Relaxed structures from a DFT study of SiH2(NEt2)2 adsorbed on hydroxylated monoclinic ZrO2(-111), with 4.5 bridging OH per nm²

They can include metastable forms and reference structures, such as a clean host or a free molecule. Learned potentials proposed many of the starting structures, and made any amorphous part.

A slab (C8H34N2O78SiZr36), relaxed in r2SCAN+rVV10 with the first 45 atoms held:
159
Lattice="11.9703 0 0 -4.9808 11.1149 0 0 0 34" pbc="T T F"
H 0.136 2.003 5.001
H 6.455 5.707 5.001
H 0.808 9.414 5
H 7.439 2.711 5.131
H 1.79 6.416 5.131
H -3.862 10.115 5.135
O -0.314 2.757 5.399
O 6.005 6.461 5.4
O 0.357 10.167 5.4
O 7.946 3.331 5.665
O 2.297 7.037 5.664
O -3.355 10.739 5.665
O 10.665 0.424 6.316
O 5.014 4.129 6.315
O -0.636 7.834 6.316
O 4.149 0.677 6.63
O 8.146 0.699 6.563
Zr 9.684 2.355 6.648
O -1.501 4.382 6.631
O 2.496 4.404 6.561
Zr 4.033 6.059 6.648
O -3.155 8.109 6.562
O 4.819 8.087 6.63
Zr -1.617 9.764 6.647
Zr 3.741 2.632 7.046
Zr -1.91 6.337 7.046
Zr 4.411 10.042 7.046
Zr 6.226 0.108 7.101
Zr 0.575 3.813 7.1
Zr 6.894 7.518 7.101
O 1.75 2.014 7.175
O 8.07 5.719 7.178
O 2.42 9.424 7.178
Zr 0.501 0.4 7.405
Zr 6.821 4.106 7.405
Zr 1.17 7.811 7.405
O 5.89 2.14 7.743
O 0.24 5.845 7.743
O 6.559 9.55 7.743
O -0.659 2.231 8.026
O 5.661 5.936 8.027
O 0.011 9.641 8.027
O 8.57 3.07 8.241
O 2.919 6.775 8.241
O -2.731 10.48 8.24
O 3.809 3.03 8.978
O -1.846 6.723 8.995
O 4.463 10.406 8.985
O 6.683 0.182 9.309
O 1.026 3.913 9.316
O 7.36 7.606 9.329
O 0.234 0.31 9.544
O 0.92 7.73 9.54
O 6.563 4.023 9.553
Zr 5.561 2.029 9.845
Zr 6.241 9.44 9.845
Zr -0.111 5.755 9.862
O 4.244 0.47 9.998
O -1.407 4.169 10.023
O 4.921 7.869 10.03
Zr -0.29 2.345 10.177
Zr 6.059 6.047 10.197
Zr 0.384 9.746 10.166
Zr -2.685 10.975 10.249
Zr 8.618 3.548 10.262
Zr 2.987 7.27 10.257
O 9.738 1.712 10.414
O -1.558 9.147 10.412
Zr 2.774 3.857 10.541
O 4.094 5.441 10.459
Zr 8.418 0.149 10.571
Zr -2.849 7.568 10.608
O 1.769 1.89 10.848
O 8.148 5.574 10.864
O 2.442 9.266 10.904
O 7.284 1.977 11.092
O 1.659 5.716 11.104
O -3.987 9.405 11.106
O 4.522 2.877 11.437
O 5.181 10.272 11.428
O -1.054 6.627 11.486
O -0.244 2.829 12.21
O 6.151 6.506 12.202
O 0.433 10.246 12.19
O 8.959 3.591 12.393
O -2.303 11.101 12.373
O 3.337 7.379 12.499
O 2.449 3.767 12.641
O 8.077 0.057 12.669
O -3.18 7.484 12.707
Zr 1.509 1.779 13.005
Zr 7.872 5.453 12.999
Zr 2.173 9.201 13.044
O 0.239 0.172 13.131
O 6.539 3.879 13.191
Zr 2.172 5.774 13.21
Zr 7.703 2.079 13.301
Zr -3.546 9.53 13.302
Zr 4.561 3.321 13.371
O 0.953 7.549 13.376
Zr 5.24 10.678 13.361
Zr -1.091 7.051 13.489
O 5.782 1.533 13.847
O -1.473 8.999 13.799
O 6.505 8.957 13.825
Zr -0.694 11.021 13.763
O 9.775 1.487 13.872
Zr -1.402 3.432 13.853
O 0.247 5.053 13.912
O 4.05 5.299 13.928
Zr 5.101 7.339 13.891
O -2.278 5.418 13.988
O 3.307 1.818 14.102
O 3.951 9.213 14.137
O 0.39 2.378 14.715
O 6.853 6.232 14.67
O 1.059 10.085 14.734
O 8.516 3.144 15.02
O -2.693 10.636 14.996
H 1.751 6.009 15.332
H 1.579 10.699 15.26
H 1.829 0.275 15.385
H 0.839 2.865 15.44
H 8.04 3.892 15.396
Si 0.385 5.233 15.609
H 6.884 6.358 15.621
H -3.183 7.776 15.685
H -0.877 4.282 15.759
O 4.768 7.232 15.887
N -0.585 6.701 15.993
H 1.117 7.904 16.039
H 3.139 4.72 16.055
H 4.317 8.011 16.225
H -2.312 5.573 16.333
H -0.362 8.764 16.333
C 0.17 7.841 16.57
N 1.239 4.194 16.743
C -2.82 7.616 16.703
C -1.84 6.457 16.754
H 3.077 3.203 16.932
C 2.698 4.233 16.925
H -2.396 8.559 17.05
H 0.817 1.484 17.22
H 8.281 7.39 17.326
H -0.551 3.552 17.58
C 0.51 3.541 17.838
H -1.597 6.225 17.798
C 0.934 2.103 18.112
H 2.889 6.02 18.125
C 0.421 7.749 18.07
H 4.272 4.942 18.2
C 3.182 4.97 18.165
H 0.818 6.771 18.348
H 1.97 2.034 18.448
H 1.155 8.503 18.36
H -0.481 7.929 18.657
H 0.612 4.127 18.761
H 0.304 1.679 18.896
H 2.803 4.532 19.091

A slab (C8H34N2O78SiZr36), relaxed in r2SCAN+rVV10 with the first 45 atoms held:
159
Lattice="11.9703 0 0 -4.9808 11.1149 0 0 0 34" pbc="T T F"
H 0.136 2.003 5.001
H 6.455 5.707 5.001
H 0.808 9.414 5
H 7.439 2.711 5.131
H 1.79 6.416 5.131
H -3.862 10.115 5.135
O -0.314 2.757 5.399
O 6.005 6.461 5.4
O 0.357 10.167 5.4
O 7.946 3.331 5.665
O 2.297 7.037 5.664
O -3.355 10.739 5.665
O 10.665 0.424 6.316
O 5.014 4.129 6.315
O -0.636 7.834 6.316
O 4.149 0.677 6.63
O 8.146 0.699 6.563
Zr 9.684 2.355 6.648
O -1.501 4.382 6.631
O 2.496 4.404 6.561
Zr 4.033 6.059 6.648
O -3.155 8.109 6.562
O 4.819 8.087 6.63
Zr -1.617 9.764 6.647
Zr 3.741 2.632 7.046
Zr -1.91 6.337 7.046
Zr 4.411 10.042 7.046
Zr 6.226 0.108 7.101
Zr 0.575 3.813 7.1
Zr 6.894 7.518 7.101
O 1.75 2.014 7.175
O 8.07 5.719 7.178
O 2.42 9.424 7.178
Zr 0.501 0.4 7.405
Zr 6.821 4.106 7.405
Zr 1.17 7.811 7.405
O 5.89 2.14 7.743
O 0.24 5.845 7.743
O 6.559 9.55 7.743
O -0.659 2.231 8.026
O 5.661 5.936 8.027
O 0.011 9.641 8.027
O 8.57 3.07 8.241
O 2.919 6.775 8.241
O -2.731 10.48 8.24
O 3.809 3.03 8.978
O -1.846 6.723 8.995
O 4.463 10.406 8.985
O 6.683 0.181 9.309
O 1.026 3.913 9.316
O 7.36 7.606 9.329
O 0.233 0.31 9.544
O 0.92 7.73 9.54
O 6.562 4.023 9.553
Zr 5.561 2.029 9.845
Zr 6.241 9.44 9.845
Zr -0.111 5.755 9.862
O 4.244 0.47 9.997
O -1.407 4.169 10.023
O 4.921 7.869 10.03
Zr -0.29 2.345 10.177
Zr 6.059 6.047 10.197
Zr 0.384 9.746 10.166
Zr -2.685 10.975 10.249
Zr 8.618 3.548 10.262
Zr 2.987 7.27 10.257
O 9.738 1.712 10.414
O -1.558 9.147 10.412
Zr 2.774 3.857 10.541
O 4.093 5.441 10.458
Zr 8.418 0.149 10.571
Zr -2.85 7.568 10.608
O 1.769 1.89 10.848
O 8.148 5.574 10.864
O 2.441 9.266 10.904
O 7.283 1.977 11.092
O 1.659 5.716 11.104
O -3.987 9.405 11.106
O 4.521 2.877 11.437
O 5.181 10.272 11.428
O -1.055 6.627 11.486
O -0.244 2.829 12.21
O 6.15 6.506 12.202
O 0.433 10.246 12.19
O 8.958 3.59 12.393
O -2.303 11.102 12.373
O 3.336 7.379 12.499
O 2.448 3.767 12.641
O 8.076 0.056 12.669
O -3.181 7.484 12.707
Zr 1.509 1.78 13.005
Zr 7.872 5.453 12.999
Zr 2.172 9.201 13.044
O 0.239 0.172 13.132
O 6.538 3.879 13.191
Zr 2.172 5.774 13.211
Zr 7.703 2.078 13.301
Zr -3.546 9.53 13.302
Zr 4.561 3.321 13.371
O 0.953 7.549 13.376
Zr 5.24 10.678 13.361
Zr -1.091 7.051 13.489
O 5.782 1.533 13.847
O -1.474 8.999 13.799
O 6.505 8.957 13.824
Zr -0.695 11.021 13.763
O 9.775 1.487 13.872
Zr -1.402 3.432 13.853
O 0.246 5.053 13.912
O 4.049 5.299 13.928
Zr 5.1 7.339 13.891
O -2.278 5.418 13.987
O 3.306 1.818 14.102
O 3.951 9.213 14.137
O 0.39 2.379 14.715
O 6.852 6.232 14.67
O 1.058 10.085 14.734
O 8.516 3.144 15.02
O -2.692 10.637 14.996
H 1.749 6.008 15.334
H 1.579 10.699 15.261
H 1.831 0.276 15.385
H 0.838 2.864 15.442
H 8.04 3.892 15.396
Si 0.382 5.233 15.609
H 6.881 6.356 15.621
H -3.187 7.771 15.676
H -0.88 4.282 15.757
O 4.767 7.232 15.886
N -0.588 6.701 15.992
H 1.117 7.9 16.046
H 3.135 4.711 16.057
H 4.316 8.011 16.223
H -2.315 5.571 16.33
H -0.362 8.764 16.328
C 0.166 7.841 16.571
N 1.233 4.197 16.747
C -2.824 7.616 16.695
C -1.844 6.457 16.751
C 2.691 4.241 16.935
H 3.071 3.212 16.965
H -2.401 8.559 17.038
H 0.813 1.489 17.234
H 8.276 7.392 17.318
H -0.56 3.558 17.581
C 0.501 3.548 17.843
H -1.604 6.228 17.795
C 0.923 2.111 18.125
H 2.875 6.053 18.095
C 0.407 7.753 18.072
C 3.167 5.004 18.162
H 4.257 4.976 18.206
H 0.796 6.773 18.356
H 1.144 8.504 18.365
H 1.956 2.044 18.469
H -0.498 7.94 18.653
H 0.599 4.138 18.764
H 0.287 1.69 18.906
H 2.778 4.588 19.094

A slab (C8H34N2O78SiZr36), relaxed in r2SCAN+rVV10 with the first 45 atoms held:
159
Lattice="11.9703 0 0 -4.9808 11.1149 0 0 0 34" pbc="T T F"
H 0.136 2.003 5.001
H 6.455 5.707 5.001
H 0.808 9.414 5
H 7.439 2.711 5.131
H 1.79 6.416 5.131
H -3.862 10.115 5.135
O -0.314 2.757 5.399
O 6.005 6.461 5.4
O 0.357 10.167 5.4
O 7.946 3.331 5.665
O 2.297 7.037 5.664
O -3.355 10.739 5.665
O 10.665 0.424 6.316
O 5.014 4.129 6.315
O -0.636 7.834 6.316
O 4.149 0.677 6.63
O 8.146 0.699 6.563
Zr 9.684 2.355 6.648
O -1.501 4.382 6.631
O 2.496 4.404 6.561
Zr 4.033 6.059 6.648
O -3.155 8.109 6.562
O 4.819 8.087 6.63
Zr -1.617 9.764 6.647
Zr 3.741 2.632 7.046
Zr -1.91 6.337 7.046
Zr 4.411 10.042 7.046
Zr 6.226 0.108 7.101
Zr 0.575 3.813 7.1
Zr 6.894 7.518 7.101
O 1.75 2.014 7.175
O 8.07 5.719 7.178
O 2.42 9.424 7.178
Zr 0.501 0.4 7.405
Zr 6.821 4.106 7.405
Zr 1.17 7.811 7.405
O 5.89 2.14 7.743
O 0.24 5.845 7.743
O 6.559 9.55 7.743
O -0.659 2.231 8.026
O 5.661 5.936 8.027
O 0.011 9.641 8.027
O 8.57 3.07 8.241
O 2.919 6.775 8.241
O -2.731 10.48 8.24
O 3.808 3.031 8.976
O -1.846 6.72 8.996
O 4.463 10.406 8.985
O 6.683 0.182 9.308
O 1.025 3.914 9.316
O 7.36 7.605 9.33
O 0.234 0.31 9.544
O 0.92 7.729 9.54
O 6.562 4.023 9.553
Zr 5.562 2.028 9.845
Zr 6.24 9.441 9.846
Zr -0.11 5.753 9.86
O 4.243 0.471 9.997
O -1.407 4.17 10.03
O 4.922 7.869 10.033
Zr -0.29 2.345 10.177
Zr 6.058 6.046 10.195
Zr 0.385 9.747 10.165
Zr -2.685 10.974 10.249
Zr 8.617 3.545 10.265
Zr 2.986 7.271 10.258
O 9.739 1.712 10.412
O -1.558 9.147 10.412
Zr 2.773 3.859 10.54
O 4.091 5.443 10.456
Zr 8.418 0.15 10.571
Zr -2.851 7.568 10.608
O 1.769 1.889 10.85
O 8.148 5.571 10.867
O 2.441 9.267 10.901
O 7.283 1.976 11.093
O 1.656 5.717 11.108
O -3.987 9.403 11.107
O 4.52 2.887 11.43
O 5.185 10.275 11.428
O -1.045 6.634 11.489
O -0.245 2.827 12.211
O 6.147 6.498 12.203
O 0.44 10.252 12.182
O 8.949 3.582 12.399
O -2.3 11.098 12.375
O 3.326 7.378 12.493
O 2.446 3.768 12.641
O 8.081 0.052 12.667
O -3.18 7.479 12.704
Zr 1.508 1.778 13.006
Zr 7.868 5.447 13.003
Zr 2.177 9.212 13.044
O 0.243 0.167 13.133
O 6.536 3.875 13.221
Zr 2.171 5.775 13.215
Zr 7.694 2.066 13.317
Zr -3.543 9.525 13.305
Zr 4.554 3.316 13.365
O 0.961 7.549 13.425
Zr 5.243 10.674 13.363
Zr -1.089 7.041 13.483
O 5.758 1.519 13.774
O -1.474 8.985 13.814
O 6.512 8.953 13.828
Zr -0.691 11.025 13.754
O 9.777 1.482 13.871
Zr -1.408 3.422 13.853
O 0.244 5.051 13.924
O 4.045 5.304 13.931
Zr 5.1 7.336 13.889
O -2.278 5.414 13.989
O 3.296 1.825 14.111
O 3.965 9.198 14.124
O 0.385 2.371 14.714
O 6.86 6.241 14.672
O 1.054 10.103 14.721
O 8.52 3.136 15.025
O -2.687 10.63 15.001
H 1.837 0.272 15.386
H 0.836 2.85 15.443
H 8.039 3.882 15.4
H 1.74 5.994 15.359
H 0.869 9.416 15.369
Si 0.379 5.208 15.621
H 6.869 6.348 15.625
H -3.152 7.811 15.736
H -0.884 4.263 15.764
O 4.76 7.232 15.887
N -0.59 6.67 16.043
H 3.132 4.675 16.052
H 1.14 7.806 16.189
H 4.36 8.039 16.223
H -2.337 5.558 16.303
H -0.37 8.709 16.477
C 0.162 7.771 16.678
N 1.233 4.164 16.75
C -1.861 6.415 16.773
C -2.824 7.589 16.754
C 2.691 4.209 16.933
H 3.071 3.181 16.966
H 0.825 1.449 17.209
H -2.403 8.506 17.166
H 8.256 7.342 17.339
H -0.557 3.509 17.578
C 0.504 3.5 17.839
H -1.642 6.131 17.809
C 0.933 2.062 18.107
H 2.891 6.031 18.076
H 4.26 4.941 18.205
C 3.17 4.979 18.154
C 0.377 7.641 18.182
H 0.759 6.651 18.439
H 1.966 1.995 18.45
H 1.108 8.381 18.511
H -0.541 7.811 18.746
H 0.6 4.08 18.767
H 0.298 1.63 18.883
H 2.773 4.577 19.089

A slab (C8H34N2O78SiZr36), relaxed in r2SCAN+rVV10 with the first 45 atoms held:
159
Lattice="11.9703 0 0 -4.9808 11.1149 0 0 0 34" pbc="T T F"
H 0.136 2.003 5.001
H 6.455 5.707 5.001
H 0.808 9.414 5
H 7.439 2.711 5.131
H 1.79 6.416 5.131
H -3.862 10.115 5.135
O -0.314 2.757 5.399
O 6.005 6.461 5.4
O 0.357 10.167 5.4
O 7.946 3.331 5.665
O 2.297 7.037 5.664
O -3.355 10.739 5.665
O 10.665 0.424 6.316
O 5.014 4.129 6.315
O -0.636 7.834 6.316
O 4.149 0.677 6.63
O 8.146 0.699 6.563
Zr 9.684 2.355 6.648
O -1.501 4.382 6.631
O 2.496 4.404 6.561
Zr 4.033 6.059 6.648
O -3.155 8.109 6.562
O 4.819 8.087 6.63
Zr -1.617 9.764 6.647
Zr 3.741 2.632 7.046
Zr -1.91 6.337 7.046
Zr 4.411 10.042 7.046
Zr 6.226 0.108 7.101
Zr 0.575 3.813 7.1
Zr 6.894 7.518 7.101
O 1.75 2.014 7.175
O 8.07 5.719 7.178
O 2.42 9.424 7.178
Zr 0.501 0.4 7.405
Zr 6.821 4.106 7.405
Zr 1.17 7.811 7.405
O 5.89 2.14 7.743
O 0.24 5.845 7.743
O 6.559 9.55 7.743
O -0.659 2.231 8.026
O 5.661 5.936 8.027
O 0.011 9.641 8.027
O 8.57 3.07 8.241
O 2.919 6.775 8.241
O -2.731 10.48 8.24
O 3.809 3.03 8.979
O -1.846 6.722 8.994
O 4.462 10.408 8.984
O 6.683 0.182 9.309
O 1.026 3.913 9.317
O 7.358 7.604 9.327
O 0.233 0.311 9.543
O 0.921 7.73 9.54
O 6.564 4.024 9.553
Zr 5.56 2.03 9.846
Zr 6.239 9.44 9.844
Zr -0.11 5.755 9.864
O 4.244 0.471 9.998
O -1.407 4.169 10.024
O 4.921 7.868 10.034
Zr -0.29 2.347 10.175
Zr 6.06 6.047 10.197
Zr 0.385 9.745 10.163
Zr -2.685 10.973 10.246
Zr 8.618 3.548 10.263
Zr 2.986 7.266 10.259
O 9.738 1.713 10.415
O -1.557 9.148 10.409
Zr 2.775 3.859 10.544
O 4.094 5.441 10.456
Zr 8.418 0.151 10.57
Zr -2.848 7.567 10.606
O 1.771 1.89 10.846
O 8.148 5.574 10.866
O 2.443 9.265 10.903
O 7.283 1.978 11.095
O 1.66 5.714 11.106
O -3.99 9.402 11.099
O 4.527 2.885 11.441
O 5.176 10.271 11.425
O -1.053 6.633 11.483
O -0.242 2.835 12.211
O 6.149 6.5 12.207
O 0.434 10.254 12.185
O 8.96 3.589 12.395
O -2.305 11.09 12.367
O 3.341 7.37 12.505
O 2.449 3.767 12.644
O 8.08 0.059 12.671
O -3.178 7.487 12.704
Zr 1.512 1.77 12.993
Zr 7.875 5.456 13.001
Zr 2.18 9.198 13.039
O 0.23 0.177 13.11
O 6.542 3.883 13.206
Zr 2.169 5.768 13.225
Zr 7.708 2.081 13.309
O 0.951 7.554 13.349
Zr -3.556 9.529 13.298
Zr 4.564 3.322 13.378
Zr 5.235 10.681 13.358
Zr -1.084 7.065 13.489
O -1.484 9.007 13.813
O 6.495 8.962 13.815
Zr -0.689 11.016 13.75
O 5.788 1.533 13.855
O 9.782 1.492 13.877
Zr -1.394 3.439 13.853
O 0.243 5.055 13.93
Zr 5.102 7.34 13.894
O 4.042 5.292 13.955
O -2.261 5.416 13.967
O 3.312 1.801 14.075
O 3.95 9.211 14.137
O 0.415 2.381 14.719
O 6.881 6.26 14.675
O 1.06 10.066 14.721
O 8.529 3.152 15.023
O -2.753 10.636 14.989
H 1.72 6.071 15.31
H 1.572 10.666 15.272
H 1.745 0.258 15.382
H 0.915 2.881 15.391
H 8.053 3.896 15.408
Si 0.379 5.262 15.628
H 6.876 6.358 15.63
H -0.864 4.296 15.807
O 4.787 7.238 15.89
N -0.571 6.754 15.989
H 1.052 8.072 16.004
H -2.454 5.857 16.081
H 3.502 2.826 16.198
H 4.327 8.007 16.237
H -1.103 9.422 16.343
H 3.091 5.344 16.402
H -2.417 7.525 16.616
C -1.881 6.571 16.669
C 0.265 7.773 16.692
N 1.305 4.312 16.778
C 3.617 3.403 17.121
C 2.704 4.622 17.118
C -0.489 9.012 17.144
H 4.656 3.731 17.204
H -0.355 3.232 17.426
H 0.236 9.77 17.448
H 1.154 2.361 17.572
H 0.754 7.31 17.562
C 0.694 3.35 17.706
H 3.42 2.723 17.953
H -1.139 8.822 18
H 2.749 5.112 18.098
C -1.814 6.088 18.11
H -1.43 5.069 18.158
H 9.153 6.086 18.541
H -1.185 6.721 18.738
C 0.799 3.737 19.177
H 0.455 4.759 19.343
H 1.822 3.663 19.547
H 0.182 3.066 19.778

A slab (C8H34N2O78SiZr36), relaxed in r2SCAN+rVV10 with the first 45 atoms held:
159
Lattice="11.9703 0 0 -4.9808 11.1149 0 0 0 34" pbc="T T F"
H 0.136 2.003 5.001
H 6.455 5.707 5.001
H 0.808 9.414 5
H 7.439 2.711 5.131
H 1.79 6.416 5.131
H -3.862 10.115 5.135
O -0.314 2.757 5.399
O 6.005 6.461 5.4
O 0.357 10.167 5.4
O 7.946 3.331 5.665
O 2.297 7.037 5.664
O -3.355 10.739 5.665
O 10.665 0.424 6.316
O 5.014 4.129 6.315
O -0.636 7.834 6.316
O 4.149 0.677 6.63
O 8.146 0.699 6.563
Zr 9.684 2.355 6.648
O -1.501 4.382 6.631
O 2.496 4.404 6.561
Zr 4.033 6.059 6.648
O -3.155 8.109 6.562
O 4.819 8.087 6.63
Zr -1.617 9.764 6.647
Zr 3.741 2.632 7.046
Zr -1.91 6.337 7.046
Zr 4.411 10.042 7.046
Zr 6.226 0.108 7.101
Zr 0.575 3.813 7.1
Zr 6.894 7.518 7.101
O 1.75 2.014 7.175
O 8.07 5.719 7.178
O 2.42 9.424 7.178
Zr 0.501 0.4 7.405
Zr 6.821 4.106 7.405
Zr 1.17 7.811 7.405
O 5.89 2.14 7.743
O 0.24 5.845 7.743
O 6.559 9.55 7.743
O -0.659 2.231 8.026
O 5.661 5.936 8.027
O 0.011 9.641 8.027
O 8.57 3.07 8.241
O 2.919 6.775 8.241
O -2.731 10.48 8.24
O 3.802 3.021 8.98
O -1.857 6.711 8.991
O 4.472 10.43 8.99
O 6.688 0.195 9.314
O 1.027 3.903 9.311
O 7.355 7.601 9.324
O 0.24 0.313 9.544
O 6.568 4.02 9.549
O 0.91 7.727 9.545
Zr 5.561 2.031 9.845
Zr -0.094 5.737 9.845
Zr 6.226 9.445 9.859
O 4.248 0.463 10.006
O -1.407 4.167 10.038
O 4.914 7.88 10.011
Zr -0.273 2.336 10.162
Zr 6.04 6.042 10.168
Zr 0.388 9.753 10.165
Zr 8.621 3.548 10.284
Zr 2.968 7.266 10.254
Zr -2.679 10.962 10.253
O 9.748 1.731 10.439
O 4.091 5.438 10.412
O -1.56 9.131 10.413
Zr 8.435 0.158 10.584
Zr 2.777 3.87 10.572
Zr -2.879 7.567 10.592
O 1.796 1.875 10.852
O 8.104 5.565 10.905
O 2.45 9.295 10.882
O 7.301 1.987 11.109
O 1.645 5.701 11.104
O -3.998 9.405 11.112
O 4.529 2.89 11.427
O -1.112 6.591 11.45
O 5.224 10.312 11.462
O -0.197 2.818 12.182
O 6.098 6.556 12.182
O 0.438 10.233 12.187
O 3.317 7.358 12.375
O -2.304 11.066 12.387
O 8.982 3.646 12.486
O 8.136 0.062 12.695
O 2.448 3.76 12.675
O -3.211 7.462 12.697
Zr 1.557 1.772 12.997
Zr 7.831 5.474 13.041
Zr 2.176 9.19 13.013
O 0.251 0.195 13.232
O 6.557 3.889 13.236
Zr 7.707 2.036 13.339
Zr 2.129 5.804 13.31
O 0.928 7.598 13.282
Zr -3.553 9.504 13.323
Zr 4.575 3.273 13.372
Zr -1.071 6.983 13.387
Zr 5.265 10.717 13.423
O 5.769 1.474 13.748
Zr -1.24 3.599 13.778
O 0.189 5.215 13.841
O 4.177 5.249 13.761
Zr 4.965 7.267 13.756
O -1.472 8.931 13.811
Zr -0.689 10.958 13.784
O 6.501 8.933 13.866
O 9.806 1.623 13.969
O 3.993 9.153 14.041
O 3.315 1.766 14.122
O -2.346 5.477 14.149
O 0.509 2.574 14.692
O 6.689 6.319 14.751
O 1.083 10.027 14.754
H 8.06 3.141 14.955
O 3.008 6.856 15.027
O -2.687 10.563 15.023
H 1.61 10.712 15.192
H 7.865 1.11 15.345
H 0.986 3.122 15.321
H 7.197 6.96 15.261
H 1.839 0.202 15.418
H 2.549 7.602 15.43
H 4.147 10.645 15.666
H 5.494 2.868 15.86
O 10.043 3.447 15.949
H 5.927 10.761 15.878
Si 8.738 2.228 16.11
H 9.687 4.331 16.116
H 4.943 4.548 16.189
H 7.322 4.619 16.288
C 4.939 10.835 16.396
C 5.436 3.668 16.61
N 9.697 1.029 16.927
H 0.341 1.844 16.945
H 4.955 8.733 16.875
C 6.854 4.019 17.071
N 7.702 2.87 17.351
H 4.813 3.288 17.422
C 4.868 9.688 17.398
H 0.355 0.237 17.677
C 0.054 1.277 17.83
H 3.91 9.704 17.922
H 6.792 4.673 17.951
C 10.524 1.408 18.066
H 5.665 9.738 18.14
H 6.201 1.689 18.267
H 10.287 2.444 18.315
C 7.232 2.031 18.448
H 7.851 1.133 18.465
H 0.609 1.653 18.692
H 10.242 0.811 18.947
C 7.297 2.715 19.809
H 6.632 3.579 19.866
H 8.313 3.057 20.017
H 6.999 2.02 20.596

A slab (H12O78Zr36), relaxed in r2SCAN+rVV10 with the first 45 atoms held:
126
Lattice="11.9703 0 0 -4.9808 11.1149 0 0 0 27" pbc="T T F"
H 0.136 2.003 5.001
H 6.455 5.707 5.001
H 0.808 9.414 5
H 7.439 2.711 5.131
H 1.79 6.416 5.131
H -3.862 10.115 5.135
O -0.314 2.757 5.399
O 6.005 6.461 5.4
O 0.357 10.167 5.4
O 7.946 3.331 5.665
O 2.297 7.037 5.664
O -3.355 10.739 5.665
O 10.665 0.424 6.316
O 5.014 4.129 6.315
O -0.636 7.834 6.316
O 4.149 0.677 6.63
O 8.146 0.699 6.563
Zr 9.684 2.355 6.648
O -1.501 4.382 6.631
O 2.496 4.404 6.561
Zr 4.033 6.059 6.648
O -3.155 8.109 6.562
O 4.819 8.087 6.63
Zr -1.617 9.764 6.647
Zr 3.741 2.632 7.046
Zr -1.91 6.337 7.046
Zr 4.411 10.042 7.046
Zr 6.226 0.108 7.101
Zr 0.575 3.813 7.1
Zr 6.894 7.518 7.101
O 1.75 2.014 7.175
O 8.07 5.719 7.178
O 2.42 9.424 7.178
Zr 0.501 0.4 7.405
Zr 6.821 4.106 7.405
Zr 1.17 7.811 7.405
O 5.89 2.14 7.743
O 0.24 5.845 7.743
O 6.559 9.55 7.743
O -0.659 2.231 8.026
O 5.661 5.936 8.027
O 0.011 9.641 8.027
O 8.57 3.07 8.241
O 2.919 6.775 8.241
O -2.731 10.48 8.24
O 3.807 3.005 8.983
O -1.85 6.714 8.99
O 4.457 10.405 8.99
O 6.684 0.188 9.322
O 1.031 3.904 9.309
O 7.349 7.609 9.326
O 0.232 0.308 9.54
O 6.558 4.019 9.55
O 0.92 7.727 9.544
Zr -0.107 5.74 9.833
Zr 6.232 9.446 9.847
Zr 5.566 2.028 9.854
O 4.249 0.465 10.024
O -1.404 4.171 10.021
O 4.92 7.872 10.052
Zr -0.29 2.334 10.164
Zr 6.05 6.041 10.2
Zr 0.387 9.745 10.177
Zr 8.613 3.557 10.261
Zr 2.986 7.274 10.271
Zr -2.682 10.962 10.256
O 9.734 1.724 10.408
O 4.081 5.435 10.442
O -1.56 9.137 10.405
Zr 2.782 3.842 10.543
Zr 8.419 0.157 10.591
Zr -2.874 7.571 10.593
O 1.768 1.864 10.859
O 8.128 5.578 10.859
O 2.442 9.272 10.913
O 7.295 1.995 11.109
O 1.647 5.704 11.097
O -3.996 9.408 11.11
O 4.539 2.893 11.447
O 5.2 10.309 11.433
O -1.061 6.627 11.453
O -0.24 2.813 12.187
O 6.112 6.453 12.215
O 0.423 10.206 12.211
O 8.97 3.652 12.395
O -2.315 11.073 12.391
O 3.303 7.363 12.495
O 2.429 3.725 12.618
O 8.071 0.061 12.685
O -3.197 7.453 12.674
Zr 1.507 1.765 13.01
Zr 7.855 5.471 13.026
Zr 2.172 9.19 13.069
Zr 2.061 5.726 13.178
O 0.257 0.179 13.258
Zr 7.722 2.091 13.329
O 6.541 3.874 13.252
Zr -3.533 9.495 13.322
Zr 4.55 3.313 13.395
Zr -1.051 6.965 13.407
Zr 5.242 10.688 13.373
O 0.973 7.55 13.481
O 9.816 1.523 13.802
Zr -1.361 3.528 13.782
O 0.185 5.146 13.817
O -1.475 8.927 13.794
O 6.489 8.932 13.78
Zr -0.694 10.975 13.795
O 5.791 1.514 13.856
Zr 5.056 7.331 13.894
O 3.931 5.26 13.985
O 3.299 1.797 14.108
O -2.298 5.456 14.108
O 3.95 9.22 14.138
O 6.827 6.261 14.676
O 0.385 2.553 14.755
O 1.029 10.029 14.775
O 8.612 3.151 15.022
O -2.645 10.574 15.017
H 0.902 3.174 15.278
H 1.537 10.616 15.343
H 1.882 0.207 15.423
H 8.166 3.9 15.433
H 6.846 6.343 15.632
O 4.722 7.242 15.875
H 4.291 8.022 16.233
